Relaxed structures from a DFT study of Mn on W's site beside a vacancy of Se in free-standing monolayer 2H-WSe2

They can include metastable forms and reference structures, such as a clean host or a free molecule. Learned potentials proposed many of the starting structures, and made any amorphous part.

A slab (MnSe71W35, charge +2, net moment 1 μB), relaxed in r2SCAN+rVV10:
107
Lattice="19.7951 0 0 -9.8975 17.143 0 0 0 19" pbc="T T F"
Se 3.315 1.921 7.809
Se 16.478 1.921 7.811
Se -1.68 4.807 7.796
Se 1.678 4.807 7.795
Se -6.57 13.294 7.833
Se 6.57 13.295 7.834
Se 9.897 13.304 7.84
Se -8.187 16.127 7.779
Se 8.186 16.128 7.781
Se -4.915 16.178 7.828
Se 4.914 16.179 7.831
Se 6.605 1.921 7.857
Se 9.898 1.915 7.866
Se 13.189 1.922 7.86
Se 4.956 4.776 7.87
Se 8.251 4.769 7.874
Se 11.544 4.769 7.876
Se 14.839 4.776 7.873
Se -3.311 7.629 7.869
Se -0.001 7.62 7.877
Se 3.31 7.63 7.867
Se 6.602 7.621 7.871
Se 9.897 7.617 7.874
Se 13.192 7.62 7.872
Se -4.945 10.467 7.867
Se -1.648 10.476 7.865
Se 1.647 10.476 7.864
Se 4.944 10.468 7.867
Se 8.245 10.461 7.864
Se 11.55 10.461 7.864
Se -3.289 13.326 7.859
Se 0 13.334 7.862
Se 3.288 13.326 7.86
Se -1.642 16.196 7.861
Se 1.642 16.196 7.862
Se -0.001 1.791 8.256
Mn 9.897 16.732 9.357
W 3.335 0.013 9.469
W 6.595 0.011 9.517
W 9.897 0.011 9.532
W 13.199 0.011 9.519
W 16.459 0.013 9.472
W 4.94 2.856 9.521
W 8.248 2.86 9.536
W 11.546 2.86 9.538
W 14.855 2.856 9.524
W 1.737 2.994 9.469
W 18.057 2.994 9.472
W -3.286 5.722 9.536
W 0 5.67 9.515
W 3.285 5.722 9.534
W 6.6 5.722 9.541
W 9.897 5.718 9.544
W 13.194 5.721 9.543
W -1.659 8.574 9.534
W 1.658 8.574 9.533
W 4.954 8.572 9.539
W 8.248 8.569 9.54
W 11.547 8.569 9.541
W 14.84 8.572 9.541
W -3.297 11.426 9.533
W 0 11.43 9.532
W 3.296 11.426 9.532
W 6.596 11.421 9.529
W 9.897 11.419 9.523
W 13.199 11.421 9.529
W -8.211 14.257 9.487
W -4.952 14.282 9.512
W -1.648 14.289 9.527
W 1.647 14.289 9.528
W 4.951 14.282 9.514
W 8.211 14.258 9.488
Se -8.277 16.235 11.086
Se 8.278 16.235 11.087
Se 3.236 1.904 11.164
Se 6.586 1.908 11.193
Se 9.896 1.907 11.206
Se 13.207 1.908 11.196
Se 16.558 1.903 11.167
Se -1.634 4.763 11.221
Se 1.634 4.762 11.219
Se 4.945 4.762 11.191
Se 8.247 4.762 11.208
Se 11.546 4.762 11.21
Se 14.85 4.762 11.194
Se -3.301 7.624 11.206
Se 0 7.603 11.18
Se 3.301 7.624 11.204
Se 6.6 7.622 11.212
Se 9.897 7.621 11.211
Se 13.194 7.623 11.214
Se -4.948 10.48 11.203
Se -1.648 10.478 11.202
Se 1.647 10.478 11.202
Se 4.947 10.48 11.202
Se 8.25 10.479 11.2
Se 11.545 10.479 11.201
Se -6.595 13.334 11.189
Se -3.303 13.34 11.19
Se -0.001 13.339 11.197
Se 3.302 13.339 11.19
Se 6.595 13.334 11.19
Se 9.898 13.348 11.158
Se -4.957 16.195 11.171
Se -1.656 16.198 11.191
Se 1.654 16.197 11.192
Se 4.956 16.195 11.173

A slab (MnSe71W35, charge +2, net moment 3 μB), relaxed in r2SCAN+rVV10:
107
Lattice="19.7951 0 0 -9.8975 17.143 0 0 0 19" pbc="T T F"
Se 3.299 1.928 7.827
Se 16.495 1.932 7.829
Se -1.672 4.81 7.799
Se 1.67 4.814 7.794
Se -6.573 13.293 7.845
Se 6.571 13.294 7.845
Se 9.897 13.291 7.84
Se -8.188 16.128 7.775
Se 8.186 16.127 7.769
Se -4.914 16.178 7.832
Se 4.915 16.18 7.834
Se 6.602 1.922 7.871
Se 9.898 1.914 7.884
Se 13.191 1.922 7.87
Se 4.956 4.772 7.883
Se 8.248 4.767 7.895
Se 11.546 4.767 7.895
Se 14.839 4.772 7.883
Se -3.309 7.629 7.88
Se -0.001 7.633 7.876
Se 3.308 7.63 7.881
Se 6.602 7.618 7.887
Se 9.897 7.609 7.893
Se 13.192 7.617 7.888
Se -4.943 10.464 7.879
Se -1.65 10.483 7.874
Se 1.649 10.484 7.873
Se 4.943 10.464 7.879
Se 8.242 10.454 7.878
Se 11.552 10.454 7.878
Se -3.288 13.329 7.871
Se 0 13.335 7.874
Se 3.287 13.329 7.87
Se -1.644 16.199 7.875
Se 1.643 16.199 7.875
Se 0.001 1.767 8.131
Mn 9.891 16.744 9.331
W 3.331 0.006 9.469
W 6.587 0.011 9.529
W 9.897 0.008 9.547
W 13.206 0.011 9.53
W 16.469 0.008 9.469
W 4.931 2.856 9.528
W 14.86 2.856 9.529
W -1.657 2.986 9.456
W 1.659 2.993 9.452
W -3.282 5.716 9.544
W 0 5.68 9.512
W 3.28 5.714 9.544
W -1.657 8.581 9.541
W 1.656 8.582 9.541
W -6.594 11.418 9.541
W -3.3 11.429 9.544
W 0 11.431 9.543
W 3.298 11.429 9.544
W 6.594 11.419 9.541
W 9.897 11.414 9.534
W -8.227 14.26 9.488
W -4.953 14.286 9.521
W -1.647 14.291 9.54
W 1.646 14.292 9.54
W 4.951 14.286 9.521
W 8.227 14.263 9.488
W 8.245 2.857 9.554
W 11.549 2.858 9.555
W 6.594 5.721 9.558
W 9.897 5.712 9.564
W 13.2 5.72 9.559
W 4.953 8.568 9.555
W 8.249 8.565 9.558
W 11.545 8.566 9.558
W 14.842 8.568 9.555
Se 3.185 1.916 11.149
Se 16.604 1.917 11.15
Se 8.293 16.249 11.078
Se -8.294 16.252 11.074
Se 6.573 1.906 11.207
Se 9.897 1.904 11.223
Se 13.219 1.905 11.208
Se -1.617 4.758 11.214
Se 1.615 4.759 11.216
Se 4.933 4.754 11.206
Se 8.241 4.759 11.226
Se 11.552 4.759 11.227
Se 14.86 4.754 11.206
Se -3.294 7.619 11.214
Se 0 7.603 11.184
Se 3.293 7.618 11.213
Se 6.597 7.621 11.23
Se 9.897 7.616 11.231
Se 13.197 7.62 11.23
Se -4.946 10.478 11.217
Se -1.65 10.48 11.213
Se 1.649 10.481 11.213
Se 4.946 10.479 11.216
Se 8.247 10.479 11.214
Se 11.547 10.479 11.214
Se -6.604 13.341 11.192
Se -3.305 13.344 11.201
Se 0 13.339 11.21
Se 3.304 13.344 11.201
Se 6.603 13.342 11.192
Se 9.896 13.346 11.166
Se -4.967 16.199 11.181
Se -1.661 16.199 11.204
Se 1.66 16.199 11.205
Se 4.968 16.2 11.179

A slab (MnSe71W35, charge +2, net moment 5 μB), relaxed in r2SCAN+rVV10:
107
Lattice="19.7951 0 0 -9.8975 17.143 0 0 0 19" pbc="T T F"
Se 3.317 1.914 7.817
Se 16.477 1.913 7.82
Se -1.673 4.81 7.799
Se 1.672 4.81 7.797
Se -6.567 13.289 7.835
Se 6.566 13.289 7.836
Se 9.897 13.298 7.833
Se -8.161 16.126 7.771
Se 8.159 16.126 7.772
Se -4.899 16.172 7.817
Se 4.898 16.172 7.821
Se 6.606 1.923 7.862
Se 9.898 1.915 7.868
Se 13.19 1.923 7.866
Se 4.953 4.779 7.871
Se 8.251 4.769 7.88
Se 11.544 4.768 7.882
Se 14.841 4.778 7.874
Se -3.308 7.629 7.876
Se -0.001 7.626 7.88
Se 3.307 7.63 7.874
Se 6.601 7.62 7.876
Se 9.898 7.615 7.877
Se 13.194 7.619 7.878
Se -4.941 10.464 7.869
Se -1.647 10.478 7.87
Se 1.646 10.478 7.87
Se 4.94 10.466 7.868
Se 8.243 10.457 7.868
Se 11.552 10.456 7.868
Se -3.286 13.324 7.865
Se 0 13.333 7.864
Se 3.286 13.325 7.866
Se -1.639 16.196 7.866
Se 1.639 16.196 7.867
Se -0.001 1.765 8.242
Mn 9.897 16.658 9.337
W 3.372 0.006 9.467
W 6.594 0.007 9.52
W 9.897 0.015 9.537
W 13.2 0.006 9.523
W 16.422 0.006 9.47
W 4.936 2.864 9.521
W 8.251 2.859 9.54
W 11.543 2.858 9.542
W 14.858 2.863 9.525
W -1.718 3 9.471
W 1.717 3 9.469
W -3.284 5.718 9.542
W 0 5.679 9.521
W 3.284 5.718 9.539
W 6.597 5.721 9.545
W 9.897 5.719 9.549
W 13.197 5.721 9.548
W -1.656 8.578 9.54
W 1.655 8.578 9.539
W 4.953 8.573 9.545
W 8.249 8.566 9.545
W 11.545 8.565 9.546
W 14.841 8.573 9.546
W -6.591 11.416 9.532
W -3.298 11.424 9.537
W 0 11.434 9.538
W 3.297 11.424 9.538
W 6.591 11.416 9.532
W 9.897 11.419 9.524
W -8.214 14.252 9.481
W -4.95 14.287 9.513
W -1.644 14.288 9.532
W 1.643 14.288 9.533
W 4.95 14.287 9.516
W 8.214 14.253 9.483
Se -8.268 16.244 11.071
Se 8.269 16.244 11.072
Se 3.234 1.901 11.157
Se 6.583 1.909 11.193
Se 9.896 1.908 11.214
Se 13.21 1.909 11.196
Se 16.561 1.901 11.16
Se -1.629 4.763 11.229
Se 1.63 4.762 11.227
Se 4.942 4.763 11.197
Se 8.246 4.762 11.212
Se 11.547 4.762 11.214
Se 14.853 4.763 11.201
Se -3.299 7.623 11.21
Se 0 7.608 11.187
Se 3.299 7.622 11.208
Se 6.599 7.622 11.216
Se 9.897 7.62 11.218
Se 13.195 7.622 11.218
Se -4.946 10.479 11.21
Se -1.648 10.48 11.208
Se 1.647 10.48 11.208
Se 4.946 10.478 11.21
Se 8.25 10.478 11.202
Se 11.545 10.478 11.202
Se -6.597 13.334 11.186
Se -3.303 13.34 11.192
Se -0.001 13.339 11.206
Se 3.302 13.339 11.193
Se 6.597 13.333 11.188
Se 9.898 13.348 11.157
Se -4.946 16.19 11.183
Se -1.654 16.199 11.195
Se 1.652 16.198 11.196
Se 4.945 16.19 11.186

A slab (MnSe71W35, net moment 1 μB), relaxed in r2SCAN+rVV10:
107
Lattice="19.7951 0 0 -9.8975 17.143 0 0 0 19" pbc="T T F"
Se 0 1.794 7.795
Se 3.277 1.931 7.815
Se 16.518 1.931 7.816
Se -1.657 4.763 7.788
Se 1.656 4.762 7.788
Se -0.001 7.635 7.835
Se -6.583 13.317 7.835
Se 6.582 13.317 7.836
Se 9.897 13.316 7.833
Se -8.245 16.17 7.789
Se -4.937 16.189 7.829
Se 4.937 16.19 7.83
Se 8.245 16.17 7.79
Se 6.593 1.914 7.862
Se 9.897 1.914 7.881
Se 13.201 1.914 7.863
Se 4.951 4.763 7.862
Se 8.247 4.762 7.885
Se 11.547 4.762 7.885
Se 14.843 4.764 7.863
Se -3.304 7.614 7.859
Se 3.302 7.614 7.858
Se 6.599 7.615 7.877
Se 9.897 7.612 7.885
Se 13.195 7.615 7.877
Se -4.948 10.469 7.868
Se -1.652 10.482 7.858
Se 1.651 10.482 7.857
Se 4.947 10.469 7.868
Se 8.245 10.465 7.869
Se 11.549 10.465 7.869
Se -3.295 13.334 7.859
Se 0 13.339 7.863
Se 3.294 13.334 7.859
Se -1.647 16.199 7.865
Se 1.647 16.199 7.866
Mn 9.897 17.037 9.324
W -1.535 2.881 9.412
W 1.535 2.879 9.411
W 3.294 0.02 9.461
W 6.585 0.006 9.519
W 9.897 0.004 9.536
W 13.21 0.006 9.52
W 16.501 0.02 9.461
W 4.921 2.858 9.511
W 8.236 2.855 9.544
W 11.558 2.855 9.544
W 14.874 2.858 9.512
W -3.276 5.694 9.512
W -0.001 5.696 9.467
W 3.275 5.694 9.511
W 6.589 5.713 9.541
W 13.206 5.713 9.542
W -4.944 8.564 9.535
W -1.649 8.569 9.514
W 1.648 8.569 9.514
W 4.943 8.564 9.535
W 8.244 8.57 9.544
W 11.55 8.57 9.544
W -6.599 11.433 9.527
W -3.299 11.43 9.527
W 0 11.43 9.524
W 3.298 11.43 9.527
W 6.598 11.433 9.527
W 9.897 11.431 9.522
W -8.237 14.286 9.479
W -4.957 14.292 9.509
W -1.652 14.292 9.527
W 1.651 14.292 9.527
W 4.956 14.292 9.51
W 8.236 14.285 9.479
W 9.897 5.711 9.552
Se -8.337 16.29 11.045
Se 8.337 16.29 11.045
Se 3.158 1.922 11.115
Se 16.637 1.922 11.115
Se 6.559 1.903 11.192
Se 9.897 1.905 11.205
Se 13.236 1.903 11.193
Se -1.58 4.699 11.151
Se 1.579 4.698 11.15
Se 4.917 4.748 11.187
Se 14.877 4.748 11.188
Se 8.236 4.758 11.21
Se 11.558 4.758 11.211
Se -3.28 7.596 11.184
Se 0 7.59 11.159
Se 3.279 7.595 11.184
Se 6.588 7.617 11.207
Se 9.897 7.62 11.212
Se 13.206 7.617 11.208
Se -4.947 10.479 11.193
Se -1.648 10.47 11.186
Se 1.648 10.47 11.186
Se 4.946 10.478 11.193
Se 8.248 10.488 11.197
Se 11.546 10.488 11.197
Se -3.31 13.343 11.185
Se 0 13.336 11.19
Se 3.309 13.343 11.185
Se -6.611 13.359 11.178
Se 6.61 13.359 11.178
Se 9.897 13.367 11.155
Se -4.988 16.208 11.163
Se -1.663 16.197 11.191
Se 1.663 16.197 11.192
Se 4.987 16.208 11.164

A slab (MnSe71W35, net moment 3 μB), relaxed in r2SCAN+rVV10:
107
Lattice="19.7951 0 0 -9.8975 17.143 0 0 0 19" pbc="T T F"
Se 3.327 1.93 7.806
Se 16.466 1.931 7.807
Se -1.671 4.781 7.82
Se 1.669 4.781 7.819
Se -6.564 13.294 7.84
Se 6.564 13.296 7.841
Se -8.18 16.128 7.776
Se 8.181 16.13 7.778
Se -4.917 16.18 7.837
Se 4.917 16.181 7.838
Se 6.607 1.92 7.869
Se 9.897 1.915 7.885
Se 13.187 1.92 7.87
Se 4.956 4.777 7.882
Se 8.25 4.77 7.891
Se 11.544 4.77 7.892
Se 14.838 4.777 7.883
Se -3.304 7.623 7.88
Se -0.001 7.62 7.878
Se 3.303 7.623 7.88
Se 6.6 7.622 7.89
Se 9.897 7.62 7.897
Se 13.194 7.622 7.89
Se -4.942 10.465 7.885
Se -1.647 10.474 7.877
Se 1.647 10.474 7.877
Se 4.941 10.465 7.885
Se 8.245 10.467 7.881
Se 11.55 10.467 7.881
Se -3.285 13.325 7.87
Se 0 13.332 7.876
Se 3.285 13.326 7.871
Se 9.897 13.321 7.86
Se -1.641 16.194 7.87
Se 1.641 16.195 7.871
Se -0.002 1.732 8.148
Mn 9.9 16.734 9.343
W 3.337 0.043 9.465
W 6.599 0.004 9.525
W 9.897 0.004 9.543
W 13.195 0.004 9.526
W 16.457 0.045 9.466
W 1.686 2.915 9.452
W 4.939 2.859 9.525
W 8.244 2.862 9.55
W 14.855 2.86 9.526
W 18.105 2.915 9.453
W -3.283 5.718 9.543
W -0.001 5.683 9.517
W 3.282 5.717 9.542
W -1.653 8.57 9.542
W 1.652 8.57 9.542
W -6.593 11.426 9.542
W -3.293 11.427 9.544
W 0 11.427 9.544
W 3.292 11.427 9.544
W 6.593 11.427 9.542
W 9.897 11.427 9.535
W -8.191 14.274 9.491
W -4.948 14.278 9.519
W -1.647 14.29 9.538
W 1.647 14.291 9.538
W 4.948 14.279 9.52
W 8.191 14.275 9.492
W 11.549 2.862 9.55
W 6.599 5.722 9.555
W 9.897 5.716 9.561
W 13.195 5.722 9.556
W -4.946 8.567 9.554
W 4.945 8.567 9.554
W 8.245 8.575 9.557
W 11.549 8.575 9.557
Se -8.281 16.254 11.075
Se 8.283 16.257 11.073
Se 3.23 1.913 11.164
Se 6.58 1.904 11.199
Se 9.897 1.905 11.212
Se 13.214 1.904 11.2
Se 16.563 1.914 11.166
Se -1.621 4.726 11.194
Se 1.62 4.725 11.194
Se 4.936 4.757 11.201
Se 8.243 4.761 11.222
Se 11.55 4.762 11.222
Se 14.858 4.757 11.202
Se -3.291 7.612 11.215
Se 0 7.594 11.189
Se 3.29 7.611 11.214
Se 6.595 7.622 11.224
Se 9.897 7.624 11.223
Se 13.199 7.623 11.224
Se -4.944 10.479 11.212
Se -1.647 10.473 11.211
Se 1.646 10.473 11.211
Se 4.944 10.479 11.211
Se 8.25 10.49 11.212
Se 11.545 10.49 11.212
Se -6.592 13.342 11.199
Se -3.301 13.342 11.199
Se 0 13.338 11.205
Se 3.301 13.342 11.199
Se 6.592 13.343 11.2
Se 9.898 13.374 11.152
Se -4.968 16.202 11.168
Se -1.657 16.197 11.202
Se 1.656 16.197 11.202
Se 4.968 16.203 11.169

A slab (MnSe71W35, net moment 5 μB), relaxed in r2SCAN+rVV10:
107
Lattice="19.7951 0 0 -9.8975 17.143 0 0 0 19" pbc="T T F"
Se 3.289 1.923 7.846
Se 16.508 1.921 7.846
Se -1.663 4.836 7.786
Se 1.664 4.834 7.787
Se -6.571 13.285 7.847
Se 6.571 13.284 7.847
Se 9.899 13.259 7.827
Se -8.171 16.107 7.768
Se 8.171 16.106 7.769
Se -4.91 16.173 7.832
Se 4.91 16.173 7.832
Se 6.592 1.921 7.885
Se 9.898 1.914 7.897
Se 13.205 1.921 7.885
Se 4.948 4.773 7.887
Se 8.247 4.759 7.904
Se 11.55 4.759 7.905
Se 14.849 4.772 7.888
Se -3.306 7.642 7.88
Se 3.307 7.641 7.879
Se 6.598 7.61 7.894
Se 9.898 7.6 7.899
Se 13.199 7.61 7.895
Se 0.001 7.658 7.872
Se 8.24 10.441 7.883
Se 11.557 10.441 7.883
Se -4.94 10.465 7.881
Se -1.647 10.494 7.877
Se 1.648 10.494 7.877
Se 4.941 10.465 7.88
Se -3.288 13.331 7.877
Se 0 13.345 7.879
Se 3.289 13.331 7.877
Se -1.643 16.202 7.885
Se 1.645 16.202 7.886
Se 0 1.716 8.247
Mn 9.897 16.625 9.341
W 6.584 0.003 9.537
W 13.212 0.003 9.538
W 4.92 2.864 9.535
W 14.876 2.864 9.536
W -1.639 3.031 9.453
W 1.64 3.029 9.454
W -3.276 5.736 9.542
W 0.001 5.72 9.509
W 3.277 5.736 9.541
W -1.654 8.593 9.541
W 1.655 8.593 9.54
W -6.586 11.412 9.542
W -3.298 11.43 9.546
W 0 11.443 9.546
W 3.299 11.43 9.546
W 6.586 11.412 9.542
W 9.898 11.401 9.534
W 8.246 14.207 9.486
W 11.55 14.208 9.486
W -4.952 14.287 9.524
W -1.647 14.293 9.546
W 1.648 14.293 9.546
W 4.952 14.287 9.524
W -6.552 17.13 9.472
W 6.553 17.127 9.473
W 9.898 0.01 9.556
W 8.241 2.853 9.563
W 11.555 2.853 9.564
W 6.589 5.713 9.562
W 9.898 5.706 9.57
W 13.207 5.713 9.563
W -4.947 8.573 9.556
W 4.948 8.573 9.555
W 8.246 8.553 9.561
W 11.55 8.553 9.561
Se 3.171 1.899 11.139
Se 16.627 1.897 11.139
Se -8.283 16.225 11.082
Se 8.283 16.222 11.082
Se 6.56 1.905 11.21
Se 9.898 1.904 11.229
Se 13.236 1.905 11.211
Se -1.612 4.786 11.219
Se 1.613 4.785 11.218
Se 4.92 4.759 11.208
Se 8.238 4.755 11.23
Se 11.558 4.755 11.23
Se 14.877 4.758 11.209
Se -3.289 7.629 11.214
Se 0.001 7.625 11.186
Se 3.29 7.629 11.214
Se 6.591 7.615 11.228
Se 9.898 7.611 11.232
Se 13.205 7.615 11.229
Se -4.943 10.479 11.219
Se -1.647 10.488 11.213
Se 1.648 10.488 11.213
Se 4.944 10.478 11.218
Se 8.245 10.467 11.21
Se 11.551 10.467 11.211
Se -6.605 13.332 11.191
Se -3.307 13.343 11.202
Se 0 13.345 11.214
Se 3.308 13.343 11.202
Se 6.606 13.332 11.191
Se 9.898 13.313 11.178
Se -4.969 16.192 11.191
Se -1.661 16.199 11.21
Se 1.662 16.199 11.21
Se 4.969 16.192 11.192

A slab (MnSe71W35, charge +1, net moment 2 μB), relaxed in r2SCAN+rVV10:
107
Lattice="19.7951 0 0 -9.8975 17.143 0 0 0 19" pbc="T T F"
Se 3.304 1.931 7.82
Se 16.49 1.931 7.822
Se -1.671 4.797 7.803
Se 1.669 4.796 7.802
Se -6.572 13.297 7.84
Se 6.572 13.298 7.841
Se 9.897 13.304 7.847
Se -8.202 16.13 7.778
Se 8.201 16.13 7.78
Se -4.924 16.183 7.837
Se 4.924 16.184 7.839
Se 6.601 1.919 7.866
Se 9.898 1.915 7.884
Se 13.194 1.919 7.869
Se 4.955 4.772 7.878
Se 8.249 4.767 7.888
Se 11.546 4.766 7.889
Se 14.84 4.771 7.881
Se -3.308 7.626 7.874
Se -0.001 7.63 7.869
Se 3.306 7.626 7.873
Se 6.601 7.618 7.882
Se 9.897 7.613 7.89
Se 13.194 7.617 7.884
Se -4.945 10.466 7.878
Se -1.649 10.48 7.87
Se 1.649 10.481 7.87
Se 4.944 10.467 7.877
Se 8.244 10.46 7.874
Se 11.55 10.459 7.874
Se -3.29 13.329 7.866
Se 0 13.337 7.872
Se 3.29 13.33 7.867
Se -1.644 16.198 7.87
Se 1.644 16.198 7.871
Se -0.001 1.77 8.095
Mn 9.897 16.796 9.343
W 1.655 2.955 9.45
W 3.312 0.018 9.468
W 6.592 0.009 9.525
W 9.897 0.006 9.542
W 13.202 0.01 9.528
W 16.483 0.018 9.471
W 4.935 2.857 9.524
W 8.241 2.859 9.548
W 11.553 2.859 9.55
W 14.86 2.857 9.528
W -1.657 2.955 9.452
W -3.281 5.716 9.539
W 0 5.684 9.506
W 3.28 5.716 9.536
W -1.656 8.575 9.535
W 1.655 8.576 9.534
W 4.95 8.567 9.547
W 14.845 8.567 9.549
W -6.597 11.424 9.537
W -3.297 11.429 9.539
W 0 11.43 9.537
W 3.296 11.43 9.539
W 6.597 11.424 9.537
W 9.897 11.419 9.531
W -8.216 14.266 9.489
W -4.954 14.283 9.518
W -1.65 14.292 9.535
W 1.65 14.292 9.536
W 4.953 14.284 9.519
W 8.216 14.266 9.49
W 6.596 5.72 9.551
W 9.897 5.713 9.557
W 13.198 5.719 9.553
W 8.245 8.569 9.551
W 11.549 8.569 9.552
Se 3.2 1.917 11.149
Se -8.297 16.249 11.079
Se 8.298 16.249 11.08
Se 6.574 1.905 11.202
Se 9.897 1.906 11.213
Se 13.219 1.905 11.205
Se 16.595 1.917 11.152
Se -1.613 4.745 11.2
Se 1.613 4.745 11.198
Se 4.933 4.755 11.199
Se 8.242 4.76 11.219
Se 11.551 4.76 11.221
Se 14.861 4.756 11.201
Se -3.292 7.616 11.208
Se 0 7.601 11.179
Se 3.292 7.615 11.206
Se 6.595 7.62 11.22
Se 9.897 7.619 11.22
Se 13.199 7.62 11.222
Se -4.947 10.48 11.207
Se -1.648 10.477 11.205
Se 1.647 10.477 11.205
Se 4.946 10.479 11.207
Se 8.249 10.482 11.208
Se 11.545 10.482 11.208
Se -6.6 13.342 11.192
Se -3.305 13.343 11.196
Se -0.001 13.339 11.201
Se 3.305 13.342 11.197
Se 6.6 13.342 11.193
Se 9.898 13.355 11.16
Se -4.974 16.203 11.17
Se -1.66 16.198 11.199
Se 1.658 16.198 11.201
Se 4.973 16.203 11.172

A slab (MnSe71W35, charge +1, net moment 4 μB), relaxed in r2SCAN+rVV10:
107
Lattice="19.7951 0 0 -9.8975 17.143 0 0 0 19" pbc="T T F"
Se 3.315 1.928 7.833
Se 16.472 1.927 7.834
Se -1.672 4.805 7.811
Se 1.668 4.79 7.825
Se 9.899 13.301 7.85
Se -8.161 16.117 7.765
Se 8.174 16.137 7.791
Se -4.909 16.179 7.842
Se 4.903 16.177 7.834
Se 6.605 1.921 7.877
Se 9.895 1.915 7.893
Se 13.186 1.924 7.882
Se 4.954 4.775 7.891
Se 8.248 4.769 7.9
Se 11.544 4.769 7.902
Se 14.838 4.779 7.892
Se -3.306 7.628 7.892
Se 0.001 7.625 7.889
Se 3.305 7.626 7.887
Se 6.6 7.619 7.895
Se 9.897 7.614 7.9
Se 13.194 7.62 7.897
Se -4.939 10.463 7.888
Se -1.646 10.478 7.885
Se 1.649 10.479 7.885
Se 4.943 10.465 7.888
Se 8.244 10.46 7.886
Se 11.553 10.458 7.886
Se -6.563 13.289 7.851
Se -3.283 13.326 7.879
Se 0.002 13.334 7.883
Se 3.288 13.328 7.881
Se 6.571 13.297 7.853
Se -1.64 16.197 7.881
Se 1.641 16.198 7.884
Se -0.008 1.729 8.204
Mn 9.936 16.678 9.342
W 3.342 0.023 9.475
W 6.597 0.007 9.536
W 13.202 0.007 9.538
W 16.429 0.015 9.479
W 1.677 2.948 9.474
W 4.939 2.859 9.536
W 14.853 2.866 9.539
W -1.688 2.979 9.467
W -0.002 5.682 9.528
W -6.59 11.418 9.548
W 6.593 11.422 9.548
W 9.899 11.421 9.54
W -8.211 14.26 9.493
W -4.946 14.283 9.528
W -1.645 14.291 9.547
W 1.646 14.291 9.548
W 4.951 14.291 9.529
W 8.222 14.263 9.496
W 9.896 0.009 9.554
W 8.244 2.861 9.56
W 11.545 2.86 9.562
W -3.283 5.718 9.555
W 3.281 5.72 9.553
W 6.597 5.722 9.564
W 9.896 5.716 9.569
W 13.197 5.723 9.566
W -1.653 8.577 9.552
W 1.656 8.576 9.55
W 4.949 8.569 9.561
W 8.247 8.569 9.563
W 11.547 8.569 9.564
W 14.844 8.57 9.563
W -3.294 11.427 9.552
W 0.001 11.431 9.552
W 3.298 11.427 9.552
Se -8.273 16.242 11.089
Se 8.287 16.266 11.07
Se 3.22 1.912 11.171
Se 6.579 1.905 11.212
Se 9.894 1.906 11.227
Se 13.212 1.908 11.213
Se 16.574 1.909 11.163
Se 1.623 4.744 11.218
Se -1.622 4.752 11.228
Se 4.936 4.757 11.211
Se 8.242 4.762 11.231
Se 11.549 4.762 11.232
Se 14.857 4.761 11.217
Se -3.293 7.619 11.223
Se 0.002 7.602 11.197
Se 3.294 7.618 11.223
Se 6.596 7.622 11.233
Se 9.896 7.621 11.234
Se 13.197 7.623 11.235
Se -4.943 10.479 11.223
Se -1.646 10.479 11.221
Se 1.649 10.478 11.22
Se 4.946 10.479 11.222
Se 8.25 10.483 11.218
Se 11.547 10.482 11.219
Se -6.595 13.338 11.2
Se -3.301 13.342 11.208
Se 0.001 13.339 11.217
Se 3.305 13.342 11.207
Se 6.603 13.344 11.2
Se 9.902 13.355 11.169
Se -4.961 16.2 11.184
Se -1.657 16.198 11.212
Se 1.656 16.199 11.212
Se 4.956 16.197 11.197
